Relaxed surfaces of Zn2Pd3Mg3 (R3m)

Miller indices refer to the conventional cell with roughly a = 4.4 Å, c = 21.6 Å. A slab's termination, or an adsorbate's site, needn't be the most stable one. Unless it was free, the lattice is the bulk crystal's, which may come from another functional.

A (11-20) slab (15 Mg, 15 Pd and 10 Zn atoms), relaxed in r2SCAN+rVV10:
40
Lattice="7.6186 0 0 2.5395 7.265 0 0 0 23.1172" pbc="T T F"
Mg 2.31 2.002 6.797
Mg 5.01 3.857 6.986
Mg 7.629 5.449 7.058
Zn 7.607 0.027 7.223
Pd 2.538 4.711 7.245
Zn 4.989 0.96 7.252
Pd 7.374 2.608 7.268
Pd 5.137 6.65 7.429
Pd 3.761 2.581 9.131
Mg 8.877 3.647 9.29
Pd 6.338 4.563 9.281
Zn 1.408 0.859 9.359
Mg 3.822 5.356 9.4
Pd 8.911 6.386 9.413
Mg 6.351 1.838 9.455
Zn 6.453 7.206 9.507
Zn 5.275 0.617 11.559
Mg 2.748 1.814 11.559
Pd 7.794 2.528 11.559
Mg 5.11 3.577 11.559
Pd 2.548 4.503 11.559
Mg 7.608 5.239 11.559
Pd 5.106 6.332 11.559
Zn 2.651 7.15 11.559
Zn 6.453 7.206 13.61
Mg 6.351 1.838 13.662
Mg 3.822 5.356 13.718
Pd 8.911 6.386 13.704
Zn 1.408 0.859 13.759
Mg 8.877 3.647 13.828
Pd 6.338 4.563 13.836
Pd 3.761 2.581 13.986
Pd 5.137 6.65 15.688
Pd 7.374 2.608 15.849
Zn 7.607 0.027 15.894
Zn 4.989 0.96 15.865
Pd 2.538 4.711 15.872
Mg 5.01 3.857 16.131
Mg 7.629 5.449 16.06
Mg 2.31 2.002 16.32

A (01-18) slab (15 Mg, 15 Pd and 10 Zn atoms), relaxed in r2SCAN+rVV10 with the first 8 atoms held:
40
Lattice="4.3986 0 0 0 12.4887 0 0 0 23.3249" pbc="T T F"
Pd 0 1.637 11.599
Mg 2.199 6.34 11.627
Zn 2.199 9.476 11.647
Zn 0 10.998 11.592
Mg 2.199 0.149 11.702
Mg 2.199 3.269 11.7
Pd 0 4.84 11.713
Pd 0 7.977 11.733
Mg 2.199 0.132 6.943
Zn 0 4.503 7.123
Mg 2.199 6.312 7.131
Mg 2.199 9.487 7.116
Zn 2.199 3.136 7.318
Pd 0 7.87 7.341
Pd 0 11.109 7.426
Pd 0 1.708 7.497
Zn 2.199 1.517 9.349
Pd 2.199 4.774 9.421
Pd 2.199 7.934 9.444
Mg 0 9.441 9.435
Zn 0 0.076 9.508
Mg 0 6.354 9.454
Pd 2.199 11.089 9.467
Mg 0 3.252 9.561
Mg 0 3.259 13.77
Zn 0 6.328 13.788
Mg 0 0.185 13.923
Pd 2.199 1.718 13.924
Mg 0 9.53 13.873
Pd 2.199 11.044 13.878
Pd 2.199 4.928 13.952
Zn 2.199 7.822 13.957
Pd 0 7.806 15.821
Pd 0 1.939 15.977
Zn 2.199 3.291 16.024
Pd 0 11.083 15.982
Zn 0 4.727 16.054
Mg 2.199 0.234 16.222
Mg 2.199 9.505 16.28
Mg 2.199 6.356 16.394

A (11-29) slab (21 Mg, 21 Pd and 14 Zn atoms), relaxed in r2SCAN+rVV10 with the first 21 atoms held:
56
Lattice="7.6186 0 0 -1.2698 9.8139 0 0 0 25.5418" pbc="T T F"
Mg 3.809 6.625 10.709
Pd 1.27 0.337 10.94
Mg 5.079 3.804 11.117
Pd 1.27 7.31 11.331
Zn 6.349 0.931 11.479
Pd 2.54 4.383 11.643
Mg 6.349 7.903 11.869
Zn 3.809 1.553 12.044
Mg 0 5.146 12.337
Pd 3.809 8.672 12.568
Mg 1.27 2.325 12.745
Pd 5.079 5.831 12.959
Zn 1.27 9.266 13.108
Pd 6.349 2.904 13.271
Mg 2.54 6.424 13.498
Zn 0 0.074 13.672
Mg 3.809 3.668 13.965
Pd 0 7.194 14.196
Mg 5.079 0.846 14.373
Pd 1.27 4.352 14.587
Zn 5.079 7.788 14.736
Zn 2.686 5.246 7.203
Mg 3.685 9.568 7.446
Zn 3.896 3.034 7.655
Mg 5.042 6.512 7.924
Pd 1.327 3.239 7.997
Pd 2.659 0.677 8.232
Mg 0.031 0.985 8.437
Zn 6.374 3.914 8.394
Pd 2.617 7.433 8.46
Mg 0.088 8.146 8.935
Pd 5.235 1.71 9.296
Mg 1.232 5.351 9.478
Pd 5.144 8.742 9.578
Zn 2.651 2.457 10.008
Pd 6.376 5.96 10.078
Mg 2.574 9.383 10.286
Zn 0.055 2.936 10.389
Pd 2.526 1.364 14.954
Mg 6.348 5.048 15.148
Zn 2.53 8.428 15.438
Mg -0.004 2.189 15.545
Pd 3.769 5.705 15.752
Mg -0.22 8.994 16.117
Pd 5.036 2.864 16.249
Zn 1.307 6.203 16.326
Pd 6.207 0.035 16.532
Mg 2.535 3.531 16.917
Mg 3.768 0.734 17.336
Pd -0.018 4.182 17.32
Pd 1.21 1.292 17.645
Mg 4.178 7.587 17.641
Zn 5.197 4.918 17.725
Pd 1.483 8.177 17.838
Zn -0.576 6.645 18.034
Mg 6.438 2.048 18.344

A (10-11) slab (9 Mg, 9 Pd and 6 Zn atoms), relaxed in r2SCAN+rVV10 with the first 10 atoms held:
24
Lattice="4.3986 0 0 -2.1993 7.3751 0 0 0 25.1156" pbc="T T F"
Zn 0 1.25 10.451
Mg 2.199 5.983 10.912
Pd 2.199 3.266 11.387
Zn 2.199 0.641 11.846
Pd 0 5.412 12.301
Mg 0 2.714 12.773
Pd 0 0.069 13.235
Mg 2.199 4.72 13.711
Zn 2.199 1.906 14.203
Mg 0 6.639 14.665
Mg 0 5.364 7.231
Pd 0 2.689 7.819
Zn 0 0.002 8.202
Pd 2.199 4.784 8.524
Mg 2.199 2.006 8.868
Pd 0 6.778 9.516
Mg 0 4.057 9.988
Pd 0 4.021 15.212
Zn 0 1.412 15.501
Pd 2.199 6.016 16.123
Mg 2.199 3.34 16.663
Pd 2.199 0.721 16.778
Mg 0 5.557 17.521
Zn 0 0.435 17.925

A (21-31) slab (24 Mg, 24 Pd and 16 Zn atoms), relaxed in r2SCAN+rVV10 with the first 24 atoms held:
64
Lattice="7.696 0 0 -3.771 11.0097 0 0 0 25.6364" pbc="T T F"
Mg 0.087 6.181 10.746
Pd 5.248 5.312 10.923
Mg 2.637 4.418 11.105
Zn -0.059 3.494 11.293
Mg 5.105 2.627 11.47
Pd 2.502 1.736 11.652
Zn -0.014 0.874 11.827
Pd 5.187 0.019 12.002
Mg -1.17 10.143 12.182
Pd 3.991 9.275 12.359
Mg 1.38 8.381 12.542
Zn -1.316 7.457 12.73
Mg 3.848 6.59 12.907
Pd 1.245 5.698 13.088
Zn -1.271 4.837 13.264
Pd 3.93 3.982 13.438
Mg 1.344 3.096 13.619
Pd 6.505 2.228 13.796
Mg 3.894 1.334 13.978
Zn 1.198 0.41 14.166
Mg 2.591 10.553 14.343
Pd -0.012 9.661 14.525
Zn -2.528 8.799 14.701
Pd 2.673 7.945 14.875
Mg 5.122 1.753 7.258
Mg -1.078 9.188 7.534
Pd 2.569 0.713 7.628
Zn -3.723 10.896 7.653
Pd 1.512 10.201 7.789
Mg 1.516 7.564 8.089
Pd 4.177 8.354 8.279
Mg 3.85 5.622 8.461
Zn -1.257 6.611 8.462
Pd 1.143 5.001 8.821
Zn -1.299 3.995 8.956
Mg 1.292 2.391 9.075
Pd 3.916 3.089 9.133
Pd 6.551 1.413 9.519
Mg 3.979 0.457 9.722
Zn -2.383 10.557 9.802
Pd -0.002 8.791 10.106
Mg 2.661 9.686 10.073
Pd 2.691 7.053 10.504
Zn -2.471 7.911 10.509
Mg 0.081 7.07 14.976
Pd 5.216 6.228 15.209
Mg 2.634 5.318 15.426
Zn 0.009 4.394 15.634
Mg 5.116 3.534 15.677
Zn 0.107 1.748 16.028
Pd 2.577 2.645 16.032
Pd 5.164 0.888 16.33
Mg 2.547 0.048 16.648
Pd 3.998 10.046 16.585
Zn -1.298 8.299 16.973
Mg 1.374 9.281 16.951
Pd 1.107 6.595 17.249
Mg 3.773 7.443 17.367
Pd 3.971 4.828 17.647
Zn -1.314 5.77 17.571
Pd -1.101 3.225 17.763
Mg 1.416 4.059 18.086
Zn 6.845 0.724 18.194
Mg 4.154 2.315 18.301

A (0 2 -2 13) slab (27 Mg, 27 Pd and 18 Zn atoms), relaxed in r2SCAN+rVV10 with the first 26 atoms held:
72
Lattice="4.3986 0 0 2.1993 21.9909 0 0 0 25.3943" pbc="T T F"
Pd 2.199 19.011 10.684
Mg 4.399 17.541 10.935
Zn 2.199 15.899 10.992
Zn 4.399 14.39 11.2
Pd 2.199 12.907 11.436
Mg 4.399 11.267 11.496
Pd 2.199 9.785 11.733
Pd 2.199 6.586 11.942
Mg 4.399 8.22 11.877
Zn 2.199 3.473 12.25
Mg 4.399 5.116 12.194
Zn 4.399 1.965 12.458
Pd 2.199 0.482 12.695
Mg 2.199 20.833 12.754
Pd 4.399 19.35 12.991
Mg 2.199 17.786 13.136
Pd 4.399 16.151 13.201
Zn 4.399 13.039 13.508
Mg 2.199 14.681 13.452
Zn 2.199 11.531 13.717
Mg 2.199 8.408 14.012
Pd 4.399 10.048 13.953
Pd 4.399 6.925 14.25
Mg 2.199 5.361 14.394
Pd 4.399 3.726 14.459
Mg 2.199 2.256 14.711
Zn 2.195 8.887 7.167
Mg 4.395 10.809 7.218
Mg 4.395 4.605 7.464
Zn 4.393 7.61 7.546
Pd 2.193 6.219 7.861
Mg 4.398 1.513 7.952
Pd 2.198 3.152 8.102
Mg 2.198 20.343 8.279
Pd 4.399 21.916 8.335
Zn 4.396 18.548 8.4
Mg 2.197 14.169 8.716
Zn 2.197 17.2 8.727
Pd 4.396 15.808 9.04
Pd 4.396 12.688 9.247
Mg 2.197 11.127 9.298
Pd 4.399 9.493 9.501
Zn 4.398 6.237 9.722
Mg 2.199 7.998 9.745
Zn 2.199 4.815 10.027
Pd 4.398 3.351 10.125
Mg 2.2 1.699 10.264
Pd 4.399 0.201 10.419
Mg 4.399 20.611 10.584
Zn 4.399 0.552 14.932
Zn 4.4 21.037 14.904
Mg 4.4 17.988 15.197
Pd 2.2 19.665 15.209
Pd 2.202 16.479 15.498
Mg 4.402 14.952 15.641
Pd 2.204 13.346 15.724
Mg 4.404 11.706 15.915
Zn 4.401 8.613 16.229
Pd 2.202 7.108 16.333
Pd 2.202 3.994 16.624
Mg 4.401 5.581 16.695
Pd 2.205 0.694 16.793
Mg 4.402 2.434 17.073
Zn 4.403 19.673 17.313
Zn 2.205 18.24 17.437
Zn 2.203 9.365 17.459
Pd 4.404 16.886 17.524
Mg 2.205 21.316 17.512
Pd 4.403 13.552 17.81
Mg 2.204 15.231 17.929
Pd 4.404 10.462 18.079
Mg 2.204 12.086 18.242

A (21-34) slab (24 Mg, 24 Pd and 16 Zn atoms), relaxed in r2SCAN+rVV10 with the first 20 atoms held:
64
Lattice="7.696 0 0 2.514 11.3628 0 0 0 25.4396" pbc="T T F"
Zn 1.243 0.576 11.336
Mg 7.619 3.422 11.342
Mg 6.408 6.244 11.32
Mg 5.115 9.085 11.319
Pd 6.444 1.128 12.011
Pd 5.016 3.998 12.047
Zn 3.712 6.841 12.049
Pd 2.58 9.646 12.005
Mg 3.858 1.7 12.711
Zn 2.5 4.555 12.728
Mg 8.876 7.401 12.734
Mg 7.665 10.223 12.712
Pd 1.323 2.261 13.397
Pd 7.701 5.107 13.403
Pd 6.273 7.977 13.439
Zn 4.969 10.82 13.441
Mg 7.619 0.017 14.126
Mg 6.408 2.839 14.104
Mg 5.115 5.679 14.103
Zn 3.757 8.534 14.12
Mg 6.285 2.845 7.282
Zn 10.031 11.283 7.479
Pd 5.157 0.571 8.011
Zn 2.69 6.63 7.962
Pd 9.061 8.937 8.029
Pd 3.645 3.188 8.125
Zn 3.844 9.293 8.051
Mg 2.445 0.807 8.318
Mg 7.585 6.71 8.418
Mg 6.508 9.584 8.439
Zn 1.25 4.121 8.568
Pd 7.829 1.82 9.221
Pd 6.436 4.531 9.247
Pd 5.01 7.364 9.228
Mg 3.847 5.072 9.887
Mg 5.18 2.246 9.991
Mg 9.022 10.777 9.985
Zn 2.522 7.979 10.105
Zn 2.466 2.679 10.475
Pd 3.79 0.028 10.65
Pd 7.664 8.486 10.583
Pd 1.3 5.685 10.685
Pd 5.123 0.623 14.828
Pd 2.573 6.274 14.753
Zn 3.767 3.446 14.865
Pd 8.958 9.078 14.86
Zn 2.586 1.139 15.388
Mg 1.14 3.997 15.415
Mg 7.65 6.769 15.444
Mg 6.392 9.834 15.612
Pd 3.796 10.154 16.1
Pd 7.628 1.66 16.25
Zn 5.043 7.612 16.234
Pd 6.24 4.444 16.274
Zn 3.791 5.253 16.881
Mg 5.053 2.178 17.03
Mg 9.009 10.732 16.99
Mg 2.475 7.911 17.057
Pd 2.58 2.987 17.254
Pd 7.574 8.372 17.398
Pd 8.934 5.61 17.466
Zn 1.706 0.661 17.738
Mg 7.846 3.346 18.241
Mg 6.402 6.184 18.209

A (1 1 -2 15) slab (27 Mg, 27 Pd and 18 Zn atoms), relaxed in r2SCAN+rVV10 with the first 26 atoms held:
72
Lattice="7.6186 0 0 -1.2698 13.1797 0 0 0 25.0115" pbc="T T F"
Zn 3.809 10.171 10.578
Pd 3.809 5.044 10.797
Mg 2.54 13.044 10.936
Pd 2.54 7.893 11.12
Mg 2.54 2.699 11.237
Zn 1.27 10.634 11.279
Mg 1.27 5.485 11.466
Pd 1.27 0.295 11.589
Zn 0 8.336 11.79
Pd 0 3.209 12.009
Mg 6.349 11.209 12.149
Pd 6.349 6.058 12.333
Mg 6.349 0.864 12.45
Zn 5.079 8.799 12.491
Mg 5.079 3.65 12.678
Pd 3.809 11.64 12.801
Zn 3.809 6.501 13.002
Pd 3.809 1.374 13.222
Mg 2.54 9.374 13.361
Pd 2.54 4.223 13.545
Zn 1.27 6.964 13.703
Mg 1.27 12.208 13.662
Mg 1.27 1.815 13.89
Pd 0 9.805 14.014
Zn 0 4.666 14.215
Pd 6.349 12.718 14.434
Mg -0.135 5.192 7.364
Pd -0.123 10.848 7.421
Mg 6.293 8.229 7.543
Zn 2.352 0.111 7.631
Mg 4.864 10.983 7.646
Pd 7.386 0.185 7.732
Zn 6.319 2.667 7.772
Pd 5.1 5.835 8.15
Zn 4.832 0.628 8.204
Mg 3.693 3.42 8.425
Pd 3.867 8.688 8.511
Mg 2.56 6.361 8.685
Pd 2.517 11.504 8.781
Mg 1.288 9.141 8.89
Pd 1.253 4.091 9.264
Pd 0.028 6.882 9.505
Zn -0.063 12.018 9.562
Mg 0.265 1.708 9.7
Pd 6.357 9.69 9.862
Mg 6.33 4.51 10.039
Zn 5.027 12.501 10.01
Mg 5.114 7.315 10.31
Pd 5.176 2.121 10.4
Mg 6.223 7.582 14.465
Pd 6.321 2.408 14.716
Mg 5.052 10.368 14.86
Mg 3.802 13.146 15.014
Zn 5.045 5.128 15.056
Zn 3.781 2.755 15.261
Pd 3.668 7.846 15.364
Pd 2.45 10.785 15.652
Pd 2.57 0.493 15.92
Mg 2.332 5.432 16.081
Pd -0.215 6.22 16.202
Mg 1.208 8.465 16.219
Mg -0.04 11.34 16.511
Zn 0.109 1.037 16.584
Pd 6.261 8.953 16.694
Mg 7.046 3.77 17.038
Pd 5.053 12.072 16.992
Zn 2.087 2.661 17.206
Zn 5.226 1.536 17.279
Pd 4.339 4.011 17.282
Mg 5.077 6.642 17.42
Mg 3.921 9.672 17.532
Zn 2.675 12.423 17.578

A (0001) slab (6 Mg, 6 Pd and 4 Zn atoms), relaxed in r2SCAN+rVV10 with the first 6 atoms held:
16
Lattice="4.3986 0 0 -2.1993 3.8093 0 0 0 27.8071" pbc="T T F"
Pd 0 2.54 11.739
Zn 0 0 12.542
Zn 2.199 1.27 13.382
Mg 0 2.54 14.425
Pd 0 0 15.207
Mg 2.199 1.27 16.239
Mg 0 0 7.135
Pd 2.199 1.27 8.11
Mg 0 2.54 8.92
Pd 0 0 9.881
Mg 2.199 1.27 10.738
Pd 0 2.54 17.145
Mg 0 0 17.889
Pd 2.199 1.27 19.215
Zn 0 2.54 19.75
Zn 0 0 20.45

A (01-15) slab (12 Mg, 12 Pd and 8 Zn atoms), relaxed in r2SCAN+rVV10 with the first 12 atoms held:
32
Lattice="4.3986 0 0 2.1993 9.6482 0 0 0 25.3655" pbc="T T F"
Pd 2.199 4.761 10.729
Mg 4.399 3.229 11.077
Pd 2.199 1.617 11.354
Mg 4.399 0.192 11.796
Zn 4.399 8.22 12.065
Zn 2.199 6.752 12.469
Pd 4.399 5.312 12.897
Mg 2.199 3.694 13.169
Pd 4.399 2.255 13.598
Mg 2.199 0.723 13.945
Pd 2.199 8.759 14.223
Mg 4.399 7.334 14.664
Pd 2.194 0.645 7.369
Zn 4.393 2.011 7.385
Mg 2.194 8.825 7.588
Mg 2.194 5.752 8.045
Pd 4.394 7.381 8.072
Pd 4.393 4.285 8.586
Mg 2.195 2.728 8.922
Zn 4.392 9.333 9.698
Pd 2.198 7.743 10.078
Mg 4.398 6.196 10.36
Zn 2.198 5.702 15.133
Zn 4.396 4.244 15.215
Pd 2.201 2.929 15.673
Mg 4.407 1.151 16.085
Pd 4.409 9.318 16.415
Pd 4.421 6.098 16.958
Mg 2.212 7.872 17.042
Zn 4.424 3.382 17.653
Zn 2.219 1.783 17.879
Mg 2.223 4.904 17.898

A (1 1 -2 18) slab (30 Mg, 30 Pd and 20 Zn atoms), relaxed in r2SCAN+rVV10 with the first 30 atoms held:
80
Lattice="7.6186 0 0 2.5395 15.0635 0 0 0 24.8464" pbc="T T F"
Zn 5.079 14.763 10.489
Pd 3.809 7.303 10.62
Zn 3.809 12.431 10.814
Mg 2.54 4.93 10.87
Pd 1.27 2.506 11.027
Pd 2.54 10.117 11.172
Mg 8.888 7.689 11.322
Mg 7.619 0.202 11.403
Zn 8.888 12.836 11.55
Pd 7.619 5.376 11.681
Mg 6.349 3.003 11.931
Zn 7.619 10.504 11.875
Pd 5.079 0.579 12.088
Pd 6.349 8.19 12.232
Mg 5.079 5.763 12.383
Mg 6.349 13.339 12.464
Zn 5.079 10.909 12.611
Pd 3.809 3.45 12.741
Zn 3.809 8.578 12.935
Mg 2.54 1.077 12.992
Pd 3.809 13.716 13.149
Pd 2.54 6.264 13.293
Mg 1.27 3.836 13.444
Mg 2.54 11.412 13.524
Zn 8.888 8.983 13.671
Pd 7.619 1.523 13.802
Zn 7.619 6.651 13.996
Mg 8.888 14.214 14.052
Pd 7.619 11.79 14.21
Pd 6.349 4.337 14.354
Mg 7.628 7.842 7.249
Mg 6.3 10.765 7.638
Zn 6.209 5.575 7.655
Pd 7.548 13.389 7.71
Zn 5.047 3.087 7.907
Pd 5.164 8.22 8.03
Mg 4.916 13.534 7.963
Zn 6.303 0.802 8.063
Mg 3.578 5.983 8.074
Pd 3.716 0.886 8.198
Zn 2.489 3.355 8.403
Pd 3.885 11.152 8.625
Zn 1.177 1.135 8.736
Mg 2.591 8.767 8.681
Pd 1.119 6.198 8.95
Mg 8.929 11.557 9.032
Pd 2.531 13.917 9.111
Mg 7.525 3.761 9.171
Pd 7.678 9.28 9.497
Mg 6.368 6.931 9.928
Zn 7.614 14.418 9.912
Pd 5.068 4.588 9.996
Pd 6.382 12.058 10.053
Mg 5.118 9.631 10.296
Mg 3.929 2.154 10.395
Mg 5.073 1.895 14.421
Mg 6.223 9.531 14.494
Pd 6.309 14.595 14.815
Zn 3.794 4.667 14.882
Zn 5.054 7.024 14.878
Mg 5.037 12.238 15.048
Pd 2.616 2.36 15.399
Pd 3.651 9.665 15.373
Mg 1.181 0.055 15.76
Mg 2.341 7.243 15.937
Pd 2.514 12.696 15.88
Zn 7.715 2.821 16.07
Pd 7.428 8.039 16.1
Pd 6.236 0.674 16.333
Mg 8.824 10.311 16.262
Mg 7.035 5.52 16.748
Zn 5.139 3.191 16.814
Zn 2.073 4.408 16.823
Pd 6.253 10.745 16.82
Mg 7.708 13.159 16.789
Zn 3.813 0.79 17.035
Pd 4.342 5.714 17.016
Mg 5.103 8.346 17.334
Pd 5.175 13.545 17.254
Mg 3.829 11.295 17.644

A (11-29) slab (21 Mg, 21 Pd and 14 Zn atoms), relaxed in r2SCAN+rVV10 with the first 21 atoms held:
56
Lattice="7.6186 0 0 -1.2698 9.8139 0 0 0 25.4242" pbc="T T F"
Pd 3.809 8.672 10.647
Mg 1.27 2.325 10.825
Pd 5.079 5.831 11.038
Zn 1.27 9.266 11.187
Pd 6.349 2.904 11.351
Mg 2.54 6.424 11.577
Zn 0 0.074 11.752
Mg 3.809 3.668 12.044
Pd 0 7.194 12.275
Mg 5.079 0.846 12.453
Pd 1.27 4.352 12.666
Zn 5.079 7.788 12.815
Pd 2.54 1.425 12.979
Mg 6.349 4.946 13.205
Zn 2.54 8.41 13.38
Mg 0 2.189 13.672
Pd 3.809 5.715 13.904
Mg 0 9.182 14.081
Pd 5.079 2.874 14.294
Zn 1.27 6.309 14.443
Pd 5.079 9.761 14.607
Mg -0.092 8.12 7.166
Zn 0.009 1.899 7.622
Pd 5.06 1.68 7.715
Mg 0.965 4.766 7.696
Pd 5.196 9.002 7.949
Zn 2.55 2.411 8.082
Pd 6.398 6.088 8.278
Mg 2.55 9.311 8.253
Mg 3.848 6.648 8.629
Pd 1.379 0.242 9.013
Mg 5.228 3.864 9.022
Pd 1.314 7.209 9.281
Zn 6.414 0.96 9.73
Pd 2.652 4.447 9.742
Mg 6.378 7.93 10.029
Zn 3.864 1.563 10.113
Mg 0.022 5.124 10.453
Mg 2.526 3.583 14.915
Zn 6.451 6.923 15.181
Mg 3.837 0.731 15.28
Pd -0.08 4.238 15.501
Mg 3.652 7.5 15.83
Zn 5.003 4.816 15.881
Pd 1.299 1.401 15.955
Pd 1.183 8.385 16.221
Mg 6.39 1.919 16.577
Mg 6.36 9.041 17.027
Pd 3.924 2.769 17.141
Pd 3.784 9.566 17.365
Zn 1.354 3.431 17.51
Mg 0.537 6.165 17.451
Pd 5.386 6.622 17.605
Zn 3.273 5.153 17.861
Zn 6.112 4.203 18.044
Mg 2.683 0.609 18.054
